Relaxed point defects in KAl3O5 (P212121)

Each is one defect in a periodic cell, named by the atoms that it adds and removes. Nearby atoms may have rearranged, and its site needn't be the most stable one. Unless it was free, the lattice is the bulk crystal's, which may come from another functional.

One interstitial H atom (Al48HK16O80, charge +1), loosely relaxed in r2SCAN:
145
Lattice="7.9578 0 9.9552 -7.9578 0 9.9552 7.9578 -12.0237 0" pbc="T T T"
O 5.318 -6.131 1.767
O 1.654 -2.5 1.972
Al 2.412 -1.009 2.269
Al 7.715 -11.505 2.448
O 2.78 -5.084 2.371
Al 3.709 -6.501 2.543
Al 1.377 -4.106 2.559
O -1.215 -0.865 2.633
O 9.338 -11.875 3.208
O 7.254 -10.101 3.318
O 4.034 -7.047 4.233
O 6.636 -5.928 4.241
O 0.871 -4.115 4.209
Al 9.528 -11.099 4.799
Al 6.614 -10.102 4.927
O 1.209 -6.918 4.865
Al 4.234 -0.482 4.907
Al 0.286 -5.499 5.024
K 3.633 -3.978 4.995
K -0.39 -2.018 5.006
O 5.218 -11.096 5.069
Al 2.605 -7.905 5.057
Al 5.55 -7.017 5.186
O 6.293 -8.514 5.513
O -3.13 -1.854 5.741
O 4.936 -1.791 5.726
O 2.636 -0.168 5.713
O 8.058 -10.948 5.755
O 3.129 -7.897 6.704
O 5.308 -6.129 6.742
O -0.055 -4.972 6.718
O 7.917 -5.039 6.704
O 1.679 -2.517 6.965
Al 2.4 -1.017 7.302
Al 7.707 -11.522 7.439
K 0.378 -7.974 7.447
O 2.768 -5.103 7.36
Al -2.608 -1.887 7.386
Al 5.375 -1.876 7.4
K 4.357 -10.03 7.484
K 8.318 -7.981 7.486
Al 3.708 -6.511 7.523
Al 1.371 -4.118 7.541
K 12.341 -9.978 7.626
O -1.204 -0.901 7.567
Al -1.573 -4.993 7.671
Al 6.386 -5.014 7.65
O 5.663 -3.495 7.927
O -2.312 -3.489 7.966
O 1.351 -11.885 8.186
O 9.304 -11.908 8.215
O 7.134 -10.124 8.232
O -4.038 -1.042 8.21
O 3.937 -1.03 8.221
O 4.035 -7.033 9.227
O 11.995 -7.034 9.216
O -1.333 -5.887 9.23
O 6.629 -5.89 9.22
O 0.849 -4.113 9.187
O 8.805 -4.127 9.162
O 2.344 -9.506 9.479
O 10.28 -9.508 9.462
Al 1.599 -11.011 9.754
Al 9.554 -11.017 9.777
O 1.213 -6.911 9.843
O 9.174 -6.915 9.846
Al 6.61 -10.128 9.872
Al 14.566 -10.121 9.893
K -4.362 -4.017 9.926
K 3.616 -4.005 9.927
Al -3.696 -0.517 9.895
Al 4.265 -0.496 9.922
O 5.233 -11.15 10.022
Al 2.611 -7.895 10.045
Al 10.569 -7.901 10.042
Al 0.271 -5.499 10
Al 8.233 -5.504 9.999
K -0.376 -1.987 9.978
K 7.595 -1.992 9.985
O 13.166 -11.108 10.081
Al 5.575 -7.009 10.15
Al -2.395 -7.007 10.159
O -1.67 -8.52 10.469
O 6.273 -8.535 10.461
O 0.076 -10.978 10.712
O 8.021 -10.992 10.713
O -3.131 -1.896 10.738
O 4.853 -1.88 10.734
O -5.293 -0.111 10.677
O 2.657 -0.119 10.696
O 3.085 -7.893 11.717
O 11.086 -7.892 11.688
O 5.323 -6.132 11.718
O -0.056 -4.981 11.699
O 7.906 -4.964 11.689
O 1.646 -2.502 11.983
K 4.392 -10.043 12.241
K 0.29 -7.918 12.339
O 2.782 -5.09 12.309
Al 2.389 -0.994 12.262
Al 7.676 -11.525 12.403
K 8.329 -8.01 12.436
Al -2.609 -1.912 12.385
Al 5.356 -1.874 12.387
K 12.314 -10.019 12.473
Al 3.718 -6.498 12.484
Al 1.373 -4.124 12.519
Al 6.383 -4.992 12.636
O -1.236 -0.898 12.593
Al -1.579 -5.014 12.651
O -2.3 -3.506 12.977
O 5.661 -3.481 12.955
O 9.274 -11.894 13.181
O 7.042 -10.148 13.203
O -4.039 -1.041 13.192
O 3.921 -1.009 13.194
O 4.048 -7.02 14.194
O 6.636 -5.872 14.201
O 0.896 -4.219 14.179
O 10.235 -9.509 14.448
O 2.661 -9.654 14.611
Al 9.502 -11.016 14.746
H 3.618 -10.052 14.798
Al 6.521 -10.101 14.844
O 1.183 -7.071 14.783
K 3.623 -3.984 14.908
K -0.325 -2.049 14.929
Al 4.245 -0.466 14.883
O 4.932 -10.903 14.951
Al 2.674 -7.858 15.037
Al 0.286 -5.604 14.974
Al 5.588 -6.979 15.138
O 6.266 -8.509 15.45
O 7.926 -11.02 15.654
O 2.633 -0.099 15.663
O 3.146 -7.889 16.678
O 5.321 -6.114 16.699
O 1.653 -2.509 16.898
Al 2.396 -1.007 17.216
O 2.76 -5.105 17.272
Al 7.7 -11.506 17.386
Al 3.726 -6.489 17.485
Al 1.362 -4.119 17.469
O -1.21 -0.873 17.588
O 7.129 -10.114 18.201

One interstitial H atom (Al48HK16O80, charge -1), relaxed in r2SCAN:
145
Lattice="7.9578 0 9.9552 -7.9578 0 9.9552 7.9578 -12.0237 0" pbc="T T T"
O 5.305 -6.124 1.765
H 6.266 -10.524 1.904
O 1.705 -2.564 1.912
Al 2.381 -1.034 2.273
Al 7.593 -11.433 2.441
O 2.765 -5.107 2.408
Al 3.713 -6.51 2.554
Al 1.362 -4.124 2.556
O -1.206 -0.91 2.704
O 9.284 -12.017 3.19
O 7.791 -10.177 3.687
O 4.036 -7.057 4.243
O 0.823 -4.123 4.199
O 6.628 -5.929 4.251
Al 9.339 -10.934 4.649
O 1.218 -6.91 4.878
Al 4.153 -0.474 4.937
O 5.247 -11.072 4.971
Al 6.688 -10.13 5.032
Al 0.263 -5.509 5.033
K 3.585 -4.003 4.966
K -0.291 -1.914 5.014
Al 2.604 -7.91 5.07
Al 5.557 -7.03 5.193
O 6.288 -8.527 5.542
O 2.553 -0.101 5.688
O 4.771 -1.862 5.753
O -3.073 -1.839 5.77
O 8.015 -11.026 5.933
O 3.133 -7.901 6.713
O 5.306 -6.132 6.741
O -0.06 -4.987 6.728
O 7.898 -5.002 6.717
O 1.619 -2.512 6.959
Al 2.357 -0.994 7.24
O 2.76 -5.1 7.356
Al -2.605 -1.904 7.432
Al 5.307 -1.899 7.395
K 4.381 -10.041 7.501
K 12.314 -10.027 7.49
K 0.329 -8.069 7.516
K 8.358 -8.044 7.459
Al 3.705 -6.507 7.523
Al 1.361 -4.112 7.546
Al 7.696 -11.549 7.569
Al -1.584 -5.017 7.669
Al 6.371 -5.013 7.664
O -1.242 -0.908 7.725
O -2.334 -3.522 7.97
O 5.628 -3.512 7.951
O 1.352 -11.934 8.2
O -4.033 -1.055 8.24
O 3.86 -1.114 8.224
O 9.297 -11.954 8.297
O 7.137 -10.129 8.346
O 4.049 -7.043 9.212
O 11.981 -7.01 9.223
O -1.327 -5.885 9.231
O 6.614 -5.898 9.229
O 0.861 -4.139 9.201
O 8.776 -4.114 9.168
O 2.381 -9.535 9.437
O 10.25 -9.505 9.514
Al 1.637 -11.044 9.753
Al 9.542 -11.026 9.818
O 1.239 -6.931 9.84
O 9.167 -6.903 9.822
O 13.005 -11.09 9.864
Al -3.663 -0.524 9.932
Al 4.202 -0.523 9.891
Al 6.597 -10.117 9.977
Al 2.632 -7.93 10.025
Al 10.561 -7.889 10.036
Al 0.28 -5.532 10.006
Al 8.214 -5.503 9.995
K -4.379 -4 9.959
K 3.619 -4.006 9.957
K -0.342 -2.011 10.034
K 7.6 -1.943 10.013
O 5.215 -11.126 10.124
Al 14.496 -10.205 10.088
Al -2.396 -7.008 10.151
Al 5.561 -7.013 10.175
O -1.648 -8.492 10.435
O 6.292 -8.509 10.534
O 0.167 -11.073 10.699
O -3.059 -1.913 10.734
O -5.257 -0.153 10.674
O 2.627 -0.138 10.748
O 8.026 -10.986 10.785
O 4.842 -1.86 10.752
O 3.142 -7.903 11.676
O 11.049 -7.872 11.692
O 5.307 -6.12 11.726
O -0.058 -5.004 11.703
O 7.894 -4.993 11.696
O 1.658 -2.535 11.966
O 2.76 -5.12 12.344
Al 2.386 -1.032 12.296
K 12.008 -10.128 12.398
K 0.36 -8.003 12.393
Al -2.608 -1.906 12.407
Al 5.363 -1.881 12.404
Al 7.696 -11.543 12.462
K 4.304 -10.073 12.506
K 8.318 -8.002 12.456
Al 3.712 -6.522 12.507
Al 1.361 -4.14 12.532
O -1.2 -0.929 12.605
Al -1.583 -5.022 12.655
Al 6.372 -5.006 12.655
O -2.302 -3.515 12.986
O 5.627 -3.507 12.95
O 9.297 -11.929 13.243
O -4.041 -1.058 13.187
O 3.91 -1.059 13.229
O 7.124 -10.151 13.273
O 4.046 -7.048 14.198
O 6.624 -5.908 14.211
O 0.841 -4.152 14.178
O 2.422 -9.556 14.477
O 10.24 -9.513 14.464
Al 9.532 -11.027 14.802
O 1.224 -6.955 14.813
Al 6.578 -10.153 14.913
K 3.624 -3.978 14.927
Al 4.297 -0.467 14.885
Al 2.628 -7.943 15.017
Al 0.275 -5.552 14.984
K -0.418 -2.016 14.992
O 5.185 -11.144 15.062
Al 5.565 -7.031 15.146
O 6.29 -8.537 15.477
O 2.704 -0.087 15.695
O 8.01 -10.998 15.755
O 3.113 -7.875 16.677
O 5.31 -6.132 16.698
O 1.679 -2.511 16.885
Al 2.412 -1.008 17.231
O 2.764 -5.08 17.308
Al 7.668 -11.537 17.464
Al 3.704 -6.49 17.479
Al 1.357 -4.106 17.481
O -1.232 -0.937 17.546
O 7.131 -10.186 18.35
